Relaxed structures from a DFT study of these cases:
- W on Ga's site with added H near the interface of amorphous HfO2 on amorphous InGa3Zn2O8
- W on Ga's site near the interface of amorphous HfO2 on amorphous InGa3Zn2O8

They can include metastable forms and reference structures, such as a clean host or a free molecule. Learned potentials proposed many of the starting structures, and made any amorphous part.

A periodic cell (Ga29Hf40In10O160WZn20, charge +1), relaxed in HSE06:
260
Lattice="11 0 0 0 11 0 0 0 25.96" pbc="T T T"
O 6.254 8.415 0.02
Ga 0.836 4.872 0.173
O 0.594 1.338 0.387
Ga 1.778 9.37 0.554
O 4.486 5.759 0.726
O 4.23 10.987 0.652
O 0.518 8.057 0.824
O 10.246 5.86 0.942
O 3.411 8.464 0.909
Zn 4.716 1.888 0.969
In 9.742 2.421 1.107
O 7.698 9.967 1.317
Zn 7.262 0.856 1.698
O 1.802 5.501 1.666
O 7.166 5.863 1.71
Zn 7.056 7.971 1.783
In 9.753 9.839 1.857
O 0.99 10.365 1.948
Zn 5.665 4.588 2.024
Ga 1.371 1.271 2.149
O 6.188 2.621 2.092
Ga 4.446 9.758 2.079
O 3.116 2.002 2.172
Ga 0.502 6.776 2.268
O 9.012 7.795 2.346
O 0.566 2.998 2.405
O 9.272 0.886 2.54
O 8.922 3.755 2.52
Ga 8.9 5.642 2.509
In 3.436 6.737 2.453
Zn 2.578 3.817 2.684
O 5.178 8.054 2.847
O 5.747 0.03 2.926
O 1.704 7.849 3.16
O 4.21 4.845 3.337
Zn 7.514 2.968 3.499
O 10.594 5.783 3.542
O 3.3 10.165 3.467
Zn 4.044 0.991 3.69
Ga 1.462 9.654 3.746
Ga 0.125 4.048 3.887
O 10.286 9.639 3.99
O 1.123 0.722 4.107
O 8.209 6.042 4.294
Ga 6.703 10.569 4.399
In 9.043 7.96 4.493
In 10.029 0.766 4.584
O 1.867 4.244 4.56
Ga 5.427 7.783 4.677
O 7.052 8.809 4.664
O 3.478 6.796 4.834
O 6.655 3.523 5.05
O 8.009 0.677 5.134
O 10.241 2.918 5.054
Ga 3.479 4.934 5.135
O 3.68 2.024 5.21
Ga 7.26 5.143 5.53
O 1.584 9.241 5.597
O 5.902 6.348 5.681
O 5.643 0.139 5.815
In 1.93 1.274 5.988
Ga 2.734 7.938 6.03
Zn 5.162 2.801 6.103
O 4.547 8.574 6.323
O 9.71 7.924 6.453
O 10.879 0.336 6.685
Ga 10.571 3.4 6.792
O 4.138 4.416 6.809
Zn 0.018 9.325 6.761
Ga 7.172 0.649 6.866
O 10.653 5.194 7.065
Ga 4.627 10.257 7.067
O 1.226 2.742 7.273
O 7.995 5.134 7.252
Zn 5.758 7.196 7.353
O 2.978 10.995 7.38
O 6.402 2.198 7.522
Ga 9.233 6.508 7.507
O 2.141 7.33 7.656
O 9.351 2.461 7.802
O 8.418 10.667 7.851
Zn 1.068 5.762 8.11
Ga 9.89 0.727 8.244
O 7.414 7.591 8.28
O 5.974 10.482 8.307
In 7.752 3.51 8.63
Ga 4.277 4.541 8.709
O 4.68 6.516 8.818
O 0.489 9.561 8.77
Ga 7.47 9.351 8.892
Ga 2.206 10.26 8.9
Zn 1.832 2.525 9.02
O 10.206 6.754 9.123
Zn 5.521 1.449 9.153
O 3.841 2.764 9.216
Ga 3.083 7.318 9.275
O 3.66 9.182 9.341
O 2.444 5.327 9.452
O 6.094 4.509 9.562
O 2.035 0.72 10.003
Ga 10.552 8.468 10.005
O 9.908 0.858 10.115
O 7.238 1.952 10.058
In 6.395 6.55 10.157
O 8.889 9.309 10.219
O 6.378 8.812 10.479
O 0.827 3.159 10.585
O 8.922 4.144 10.55
Ga 9.617 5.845 10.682
O 4.932 0.568 10.762
O 2.088 7.787 10.766
Ga 4.792 9.757 10.776
Zn 0.536 0.483 11.135
Ga 8.283 0.806 11.058
In 3.484 1.898 11.249
Ga 1.765 4.633 11.161
O 8.185 6.823 11.169
Zn 7.171 3.415 11.48
O 0.273 5.769 11.572
O 3.419 3.969 11.681
O 5.08 6.629 11.783
Ga 7.889 8.714 11.757
In 10.153 3.055 12.039
W 0.957 7.903 12.18
O 0.654 9.728 12.203
O 7.69 10.578 12.298
O 8.266 2.031 12.511
Ga 4.612 5.059 12.499
O 4.379 9.299 12.46
O 10.952 1.265 12.809
O 6.092 4.041 12.851
O 2.8 0.981 12.953
O 2.096 6.471 13.011
O 1.204 3.724 13.203
Zn 5.586 7.971 13.208
O 10.592 7.419 13.319
O 7.506 8.057 13.42
Zn 10.501 10.466 13.615
O 9.692 4.309 13.663
Zn 3.323 10.188 13.713
Hf 0.331 5.496 13.878
Hf 7.394 0.773 14.133
Hf 1.497 1.968 14.109
O 2.033 8.639 14.328
O 4.336 5.294 14.355
O 5.694 2.052 14.696
Zn 8.393 6.878 14.664
Hf 3.146 6.971 14.842
O 8.979 10.699 14.767
Hf 5.83 4.066 14.956
O 4.896 7.966 15.027
O 0.644 0.037 15.175
O 8.403 2.142 15.339
O 7.479 5.102 15.296
O 6.12 10.637 15.307
O 1.674 5.58 15.427
O 2.896 2.447 15.51
O 0.112 2.487 15.573
O 10.12 5.928 15.55
O 3.325 10.605 15.609
Hf 9.273 4.011 15.789
Hf 9.925 0.92 16.137
Hf 4.589 1.05 16.119
Hf 1.525 9.5 16.225
O 7.815 7.737 16.323
Hf 6.121 8.895 16.507
O 2.612 7.64 16.72
O 10.952 8.127 16.725
O 5.538 4.034 16.954
O 10.978 4.181 17.148
Hf 0.699 6.253 17.122
Hf 1.81 3.088 17.163
O 10.174 10.421 17.494
O 5.929 1.253 17.613
O 8.445 4.382 17.591
O 5.402 7.23 17.603
Hf 6.847 5.741 17.816
Hf 9.124 8.522 17.768
O 9.479 1.892 17.889
O 3.514 2.001 17.892
O 7.522 9.778 17.863
O 4.971 9.739 18.021
O 2.238 10.053 17.955
O 2.194 4.886 18.064
O 1.047 1.738 18.41
Hf 3.631 8.145 18.512
Hf 5.299 2.925 18.77
O 8.217 6.912 18.767
Hf 10.001 3.708 18.925
O 10.723 5.832 18.93
O 1.611 7.569 19.059
Hf 6.385 10.985 19.232
Hf 10.05 0.444 19.256
Hf 2.675 0.55 19.308
O 6.043 4.869 19.384
O 10.101 8.515 19.564
O 3.78 6.514 19.734
O 6.903 2.168 19.793
O 4.62 0.974 19.982
Hf 1.739 5.675 19.965
O 8.342 10.851 20.13
O 8.786 4.574 20.238
O 3.239 9.479 20.156
O 0.767 10.853 20.169
O 0.693 3.914 20.283
O 9.87 2.115 20.44
O 4.237 3.48 20.432
Hf 9.435 6.544 20.478
Hf 0.933 8.836 20.571
O 6.135 9.797 20.953
O 2.351 1.677 21.095
Hf 4.703 5.365 21.197
Hf 7.569 3.304 21.317
O 0.375 6.833 21.304
O 8.06 7.737 21.366
Hf 0.541 2.318 21.543
O 2.613 5.597 21.777
Hf 8.086 9.678 21.829
Hf 4.362 9.088 21.891
O 10.274 9.533 21.948
Hf 4.199 2.044 21.992
O 6.599 4.947 21.977
O 5.277 7.219 22.03
O 2.262 8.465 22.176
O 4.216 0.007 22.532
O 6.209 2.175 22.517
O 9.091 5.714 22.471
O 8.681 2.83 22.934
O 4.214 3.993 22.898
Hf 7.204 6.716 22.958
O 0.448 3.499 23.131
Hf 1.605 6.796 23.099
O 0.417 0.964 23.23
O 7.154 8.754 23.494
O 8.66 10.778 23.517
Hf 10.658 10.182 23.773
Hf 9.633 4.394 23.874
O 3.131 1.739 24.022
O 0.295 8.228 23.976
O 4.244 8.958 24.028
Hf 7.077 2.227 24.424
O 3.079 6.384 24.418
O 0.276 5.814 24.512
O 5.764 5.991 24.47
Hf 3.889 10.893 24.562
O 6.055 0.34 24.719
Hf 1.239 2.204 24.678
O 8.443 6.64 24.73
Hf 4.111 4.507 24.779
O 7.992 3.969 25.031
O 1.88 10.315 24.958
Hf 7.477 9.971 25.155
O 5.385 3.028 25.4
Hf 10.164 7.387 25.408
Hf 4.605 7.484 25.361
O 10.645 3.512 25.536
O 2.299 3.846 25.465
O 9.592 9.44 25.527
Zn 7.193 5.526 25.8
O 8.201 1.327 25.902

A periodic cell (Ga29Hf40In10O160WZn20, net moment 1 μB), relaxed in HSE06:
260
Lattice="11 0 0 0 11 0 0 0 25.96" pbc="T T T"
O 6.231 8.419 0.025
Ga 0.833 4.861 0.169
O 0.595 1.335 0.401
Ga 1.768 9.368 0.558
O 4.482 5.754 0.734
O 4.224 10.986 0.651
O 0.481 8.079 0.841
O 10.242 5.854 0.937
O 3.397 8.459 0.909
Zn 4.72 1.883 0.976
In 9.743 2.426 1.114
O 7.703 9.966 1.302
Zn 7.267 0.854 1.683
O 1.796 5.508 1.656
O 7.16 5.856 1.706
Zn 7.049 7.969 1.776
In 9.755 9.833 1.846
Zn 5.664 4.582 2.035
O 0.996 10.369 1.952
O 6.193 2.619 2.096
Ga 4.442 9.759 2.074
Ga 1.372 1.276 2.159
O 3.117 2.005 2.175
Ga 0.497 6.777 2.263
O 8.994 7.79 2.344
O 0.565 3.011 2.401
O 9.272 0.885 2.532
O 8.918 3.756 2.528
Ga 8.89 5.644 2.513
In 3.432 6.737 2.458
Zn 2.575 3.819 2.686
O 5.174 8.058 2.842
O 5.743 0.032 2.909
O 1.701 7.852 3.152
O 4.202 4.848 3.339
Zn 7.52 2.945 3.516
O 10.585 5.791 3.537
O 3.302 10.167 3.468
Zn 4.041 0.992 3.701
Ga 1.463 9.659 3.742
Ga 0.115 4.056 3.886
O 10.275 9.645 3.977
O 1.12 0.735 4.101
O 8.2 6.048 4.292
Ga 6.694 10.585 4.388
In 9.029 7.968 4.488
In 10.021 0.77 4.581
O 1.856 4.255 4.554
Ga 5.415 7.804 4.678
O 7.043 8.827 4.659
O 3.465 6.806 4.828
O 10.231 2.926 5.049
O 6.629 3.541 5.034
O 7.985 0.722 5.104
Ga 3.465 4.946 5.137
O 3.663 2.053 5.2
Ga 7.243 5.153 5.526
O 1.574 9.246 5.585
O 5.89 6.364 5.671
O 5.619 0.161 5.789
In 1.913 1.311 5.989
Ga 2.72 7.943 6.031
Zn 5.143 2.826 6.108
O 4.532 8.593 6.311
O 9.701 7.941 6.437
O 10.865 0.363 6.653
Zn 0.009 9.343 6.747
Ga 10.548 3.425 6.79
O 4.124 4.437 6.807
Ga 7.149 0.675 6.851
O 10.643 5.218 7.033
Ga 4.608 10.279 7.056
O 7.983 5.142 7.241
O 1.199 2.759 7.283
Zn 5.738 7.201 7.349
O 2.963 0.026 7.362
O 6.389 2.223 7.515
Ga 9.212 6.527 7.495
O 2.123 7.336 7.647
O 9.332 2.481 7.798
O 8.415 10.691 7.803
Zn 1.026 5.788 8.139
Ga 9.884 0.743 8.228
O 7.409 7.612 8.235
O 5.976 10.515 8.267
In 7.736 3.538 8.642
Ga 4.235 4.563 8.717
O 0.47 9.609 8.724
O 4.656 6.546 8.813
Ga 7.461 9.373 8.847
Ga 2.185 10.305 8.889
Zn 1.792 2.597 9.044
Zn 5.502 1.488 9.148
O 10.197 6.755 9.096
O 3.819 2.775 9.204
Ga 3.063 7.352 9.271
O 3.637 9.226 9.32
O 2.426 5.294 9.433
O 6.064 4.538 9.544
O 1.987 0.753 10.001
Ga 10.556 8.497 9.983
O 9.905 0.888 10.098
O 7.214 1.999 10.068
In 6.368 6.571 10.151
O 8.872 9.347 10.156
O 6.356 8.838 10.429
O 0.833 3.221 10.622
O 8.91 4.176 10.56
O 4.894 0.586 10.728
Ga 9.598 5.887 10.678
O 2.137 7.687 10.771
Ga 4.772 9.774 10.766
Ga 8.288 0.864 11.046
O 8.161 6.866 11.13
Zn 0.506 0.47 11.156
In 3.451 1.916 11.236
Ga 1.775 4.708 11.214
Zn 7.198 3.457 11.515
O 0.218 5.787 11.61
O 3.433 3.988 11.685
Ga 7.875 8.776 11.69
O 5.112 6.635 11.811
In 10.179 3.102 12.073
W 0.881 7.91 12.127
O 0.577 9.731 12.233
O 7.673 10.636 12.263
O 8.294 2.068 12.514
Ga 4.628 5.067 12.517
O 4.426 9.331 12.463
O 10.954 1.284 12.828
O 2.8 0.974 12.943
O 6.12 4.067 12.893
O 2.077 6.433 13.021
O 1.198 3.73 13.219
Zn 5.62 7.985 13.213
O 7.529 8.163 13.364
O 10.534 7.412 13.498
Zn 10.499 10.47 13.639
O 9.686 4.318 13.722
Zn 3.309 10.169 13.699
Hf 0.326 5.528 13.922
Hf 7.41 0.778 14.128
Hf 1.514 1.978 14.105
O 2.061 8.64 14.346
O 4.329 5.282 14.369
Zn 8.793 7.307 14.548
O 5.719 2.04 14.69
Hf 3.142 6.957 14.817
O 8.979 10.694 14.777
Hf 5.804 4.051 14.991
O 4.906 7.958 15.017
O 0.648 0.006 15.19
O 8.438 2.14 15.342
O 6.145 10.631 15.308
O 2.932 2.447 15.502
O 7.409 5.06 15.513
O 1.691 5.567 15.454
O 0.188 2.446 15.622
O 10.139 5.915 15.646
O 3.341 10.606 15.604
Hf 9.226 4.052 15.814
Hf 9.944 0.917 16.148
Hf 4.602 1.04 16.11
O 7.93 7.853 16.196
Hf 1.553 9.476 16.212
Hf 6.158 8.864 16.468
O 2.647 7.614 16.724
O 10.988 8.115 16.738
O 5.458 3.955 16.983
Hf 0.715 6.227 17.139
Hf 1.81 3.052 17.156
O 10.983 4.145 17.173
O 10.168 10.399 17.499
O 5.934 1.211 17.62
O 5.476 7.183 17.568
O 8.463 4.298 17.68
Hf 6.861 5.644 17.785
Hf 9.141 8.504 17.755
O 9.493 1.85 17.912
O 3.506 1.941 17.888
O 7.525 9.733 17.89
O 4.994 9.684 18.011
O 2.26 10.02 17.96
O 2.204 4.84 18.078
O 1.052 1.717 18.442
Hf 3.668 8.105 18.493
O 8.244 6.861 18.701
Hf 5.284 2.867 18.785
Hf 10.029 3.664 18.944
O 10.752 5.794 18.958
O 1.638 7.529 19.066
Hf 6.393 10.939 19.221
Hf 10.061 0.405 19.262
Hf 2.679 0.514 19.301
O 6.078 4.787 19.393
O 10.117 8.474 19.569
O 3.818 6.467 19.709
O 6.905 2.119 19.803
O 4.62 0.946 19.985
Hf 1.759 5.634 19.965
O 8.348 10.819 20.132
O 3.262 9.432 20.155
O 0.78 10.81 20.175
O 0.721 3.881 20.319
O 8.832 4.543 20.29
O 4.219 3.454 20.44
O 9.887 2.072 20.454
Hf 9.443 6.526 20.466
Hf 0.953 8.796 20.559
O 6.136 9.77 20.95
O 2.361 1.625 21.112
Hf 4.716 5.34 21.19
Hf 7.559 3.285 21.297
O 0.38 6.806 21.314
O 8.048 7.71 21.348
Hf 0.557 2.278 21.546
O 2.637 5.598 21.778
Hf 8.086 9.652 21.819
Hf 4.372 9.067 21.889
O 10.267 9.502 21.949
Hf 4.2 2.019 21.994
O 6.606 4.932 21.984
O 5.274 7.196 22.028
O 2.262 8.453 22.182
O 6.208 2.161 22.522
O 9.096 5.731 22.512
O 4.231 10.986 22.539
O 8.681 2.808 22.916
O 4.215 3.973 22.903
Hf 7.202 6.705 22.962
O 0.465 3.469 23.134
Hf 1.605 6.784 23.096
O 0.414 0.943 23.244
O 7.124 8.748 23.475
O 8.653 10.757 23.508
Hf 9.653 4.353 23.843
Hf 10.652 10.161 23.766
O 3.136 1.72 24.026
O 0.307 8.216 23.988
O 4.233 8.938 24.032
Hf 7.078 2.227 24.42
O 3.07 6.364 24.428
O 0.268 5.799 24.509
O 5.755 5.98 24.473
Hf 3.893 10.874 24.564
O 6.062 0.333 24.728
Hf 1.246 2.18 24.687
Hf 4.11 4.495 24.777
O 8.4 6.716 24.762
O 7.996 3.985 24.997
O 1.88 10.313 24.964
Hf 7.474 9.949 25.141
O 5.391 3.024 25.405
Hf 10.157 7.372 25.404
Hf 4.594 7.468 25.367
O 10.645 3.5 25.532
O 2.299 3.829 25.47
O 9.59 9.438 25.517
Zn 7.199 5.525 25.797
O 8.209 1.349 25.899

A periodic cell (Ga29Hf40In10O160WZn20, charge -1), relaxed in HSE06:
260
Lattice="11 0 0 0 11 0 0 0 25.96" pbc="T T T"
Ga 0.843 4.859 0.187
O 0.62 1.335 0.362
Ga 1.805 9.341 0.541
O 4.256 10.985 0.636
O 4.503 5.758 0.686
O 0.606 7.97 0.752
O 10.251 5.826 0.943
O 3.451 8.462 0.887
Zn 4.754 1.885 0.996
In 9.738 2.428 1.099
O 7.683 9.974 1.309
Zn 7.278 0.858 1.706
O 1.823 5.486 1.665
O 7.177 5.85 1.712
Zn 7.079 7.964 1.792
In 9.754 9.843 1.849
O 0.995 10.338 1.905
Ga 1.38 1.268 2.131
O 6.237 2.577 2.124
Ga 4.476 9.756 2.072
O 3.131 2.003 2.155
Zn 5.773 4.528 2.166
Ga 0.51 6.758 2.259
O 9.056 7.801 2.291
O 0.576 3.009 2.378
In 3.464 6.739 2.437
O 9.32 0.873 2.491
O 8.882 3.707 2.528
Ga 8.903 5.582 2.519
Zn 2.617 3.816 2.682
O 5.214 8.056 2.823
O 5.733 0.021 2.949
O 1.709 7.843 3.127
O 4.237 4.869 3.329
O 3.301 10.143 3.436
O 10.598 5.766 3.533
Zn 7.619 2.762 3.64
Zn 4.024 0.974 3.684
Ga 1.47 9.644 3.722
Ga 0.17 4.043 3.89
O 10.306 9.637 3.969
O 1.162 0.724 4.058
O 8.2 6.052 4.262
Ga 6.719 10.603 4.418
O 1.908 4.258 4.54
In 9.071 7.95 4.471
In 10.084 0.758 4.555
O 7.099 8.843 4.622
Ga 5.454 7.832 4.671
O 3.488 6.85 4.816
O 7.994 0.916 4.941
O 10.245 2.924 5.024
O 6.593 3.563 5.003
Ga 3.496 4.999 5.135
O 3.699 1.949 5.238
Ga 7.245 5.157 5.506
O 1.597 9.265 5.577
O 5.902 6.382 5.665
O 5.812 0.143 5.934
In 1.933 1.227 6.011
Ga 2.777 7.995 6.043
Zn 5.118 2.85 6.112
O 4.586 8.629 6.314
O 9.728 7.909 6.433
O 10.852 0.313 6.639
Ga 7.351 0.935 6.757
Ga 10.526 3.374 6.785
O 4.111 4.452 6.812
Zn 0.032 9.306 6.75
O 10.606 5.168 7.08
Ga 4.704 10.297 7.127
O 7.952 5.159 7.239
O 1.177 2.711 7.275
Zn 5.765 7.202 7.358
O 3.008 10.975 7.399
O 6.363 2.276 7.536
Ga 9.195 6.529 7.515
O 2.145 7.346 7.643
O 9.221 2.381 7.672
O 8.336 10.726 7.788
Zn 1.068 5.764 8.048
Ga 9.883 0.687 8.236
O 7.422 7.623 8.276
In 7.741 3.556 8.646
O 5.84 10.427 8.556
Ga 4.27 4.542 8.724
O 4.682 6.523 8.823
O 0.461 9.584 8.764
Ga 7.43 9.393 8.881
Ga 2.198 10.26 8.91
Zn 1.812 2.505 9.019
O 10.201 6.766 9.119
Zn 5.522 1.424 9.167
O 3.822 2.763 9.219
Ga 3.074 7.318 9.277
O 2.429 5.341 9.434
O 3.608 9.163 9.413
O 6.075 4.514 9.642
O 2.032 0.715 10.031
O 7.236 1.96 10.047
Ga 10.516 8.48 9.984
O 9.886 0.892 10.109
In 6.384 6.568 10.187
O 8.864 9.347 10.197
O 6.382 8.779 10.539
O 0.807 3.156 10.6
O 8.915 4.145 10.551
Ga 9.614 5.846 10.669
Ga 4.82 9.799 10.747
O 2.037 7.756 10.769
O 4.97 0.618 10.865
Zn 0.504 0.493 11.13
Ga 8.258 0.81 11.058
Ga 1.747 4.648 11.11
O 8.201 6.835 11.189
In 3.466 1.907 11.258
Zn 7.101 3.421 11.447
O 0.263 5.768 11.593
O 3.379 3.987 11.703
O 5.055 6.637 11.814
Ga 7.895 8.714 11.763
In 10.114 3.059 12.041
W 0.916 7.9 12.17
O 0.599 9.72 12.201
O 7.726 10.576 12.326
O 4.38 9.328 12.447
O 8.208 2.044 12.524
Ga 4.586 5.065 12.508
O 10.915 1.266 12.825
O 6.082 4.063 12.872
O 2.772 0.984 12.975
O 2.073 6.485 13.045
O 1.178 3.716 13.249
Zn 5.573 8.003 13.194
O 10.562 7.42 13.345
O 7.494 8.068 13.437
Zn 10.447 10.464 13.608
O 9.673 4.312 13.689
Zn 3.32 10.199 13.7
Hf 0.328 5.498 13.882
Hf 7.379 0.786 14.126
Hf 1.465 1.962 14.112
O 4.322 5.293 14.38
O 2.042 8.659 14.361
O 5.68 2.061 14.699
Zn 8.413 6.897 14.65
Hf 3.138 6.977 14.842
O 8.945 10.7 14.794
Hf 5.826 4.076 14.952
O 4.889 7.977 15.032
O 0.606 0.022 15.186
O 8.388 2.15 15.35
O 7.463 5.124 15.344
O 6.1 10.647 15.317
O 1.669 5.584 15.44
O 2.873 2.442 15.524
O 0.093 2.471 15.603
O 10.119 5.932 15.572
O 3.315 10.62 15.614
Hf 9.271 4.014 15.787
Hf 9.901 0.913 16.149
Hf 4.577 1.061 16.116
Hf 1.528 9.507 16.218
O 7.821 7.759 16.313
Hf 6.117 8.896 16.496
O 2.609 7.634 16.732
O 10.951 8.134 16.734
O 5.528 4.016 16.958
Hf 0.696 6.259 17.12
Hf 1.798 3.082 17.167
O 10.975 4.179 17.153
O 10.16 10.421 17.514
O 5.915 1.243 17.62
O 8.445 4.366 17.6
O 5.405 7.22 17.596
Hf 6.847 5.727 17.795
Hf 9.119 8.524 17.767
O 9.466 1.883 17.909
O 3.503 2.003 17.906
O 7.516 9.78 17.872
O 4.976 9.72 18.036
O 2.244 10.056 17.96
O 2.194 4.879 18.068
O 1.034 1.735 18.426
Hf 3.633 8.138 18.509
O 8.219 6.902 18.749
Hf 5.295 2.92 18.772
Hf 9.997 3.699 18.923
O 10.726 5.828 18.929
O 1.612 7.565 19.062
Hf 6.383 10.979 19.238
Hf 10.053 0.441 19.269
Hf 2.671 0.547 19.314
O 6.039 4.864 19.372
O 10.102 8.508 19.566
O 3.781 6.51 19.738
O 6.903 2.158 19.791
O 4.615 0.965 19.987
Hf 1.739 5.67 19.961
O 8.343 10.847 20.138
O 8.778 4.566 20.225
O 3.235 9.469 20.161
O 0.772 10.845 20.175
O 0.687 3.913 20.281
O 4.237 3.476 20.437
O 9.857 2.114 20.458
Hf 9.438 6.536 20.465
Hf 0.939 8.826 20.575
O 6.142 9.795 20.97
O 2.347 1.686 21.099
Hf 4.704 5.358 21.203
Hf 7.58 3.291 21.315
O 0.379 6.827 21.299
O 8.058 7.728 21.346
Hf 0.535 2.328 21.55
O 2.611 5.583 21.773
Hf 8.102 9.664 21.832
Hf 4.363 9.081 21.892
O 10.285 9.529 21.942
Hf 4.196 2.043 22.001
O 6.606 4.933 21.966
O 5.29 7.213 22.024
O 2.262 8.454 22.184
O 9.101 5.701 22.436
O 4.201 0.001 22.521
O 6.211 2.163 22.503
O 8.671 2.847 22.95
O 4.225 3.995 22.906
Hf 7.225 6.697 22.949
O 0.434 3.51 23.127
Hf 1.605 6.779 23.104
O 0.421 0.96 23.224
O 7.222 8.719 23.507
O 8.681 10.769 23.511
Hf 10.675 10.169 23.776
Hf 9.608 4.426 23.908
O 3.131 1.732 24.01
O 0.265 8.202 23.953
O 4.275 8.956 24.017
Hf 7.08 2.207 24.418
O 5.793 5.978 24.446
O 3.102 6.388 24.392
O 0.286 5.802 24.517
Hf 3.89 10.885 24.558
O 6.055 0.318 24.677
Hf 1.24 2.214 24.665
O 8.493 6.506 24.704
Hf 4.127 4.506 24.803
O 1.887 10.276 24.931
O 7.996 3.923 25.079
Hf 7.491 9.983 25.163
O 5.392 3.006 25.391
Hf 10.165 7.372 25.421
Hf 4.638 7.473 25.356
O 10.649 3.502 25.526
O 2.306 3.848 25.45
O 9.605 9.418 25.527
Zn 7.168 5.488 25.815
O 8.205 1.272 25.861
O 6.306 8.381 25.954
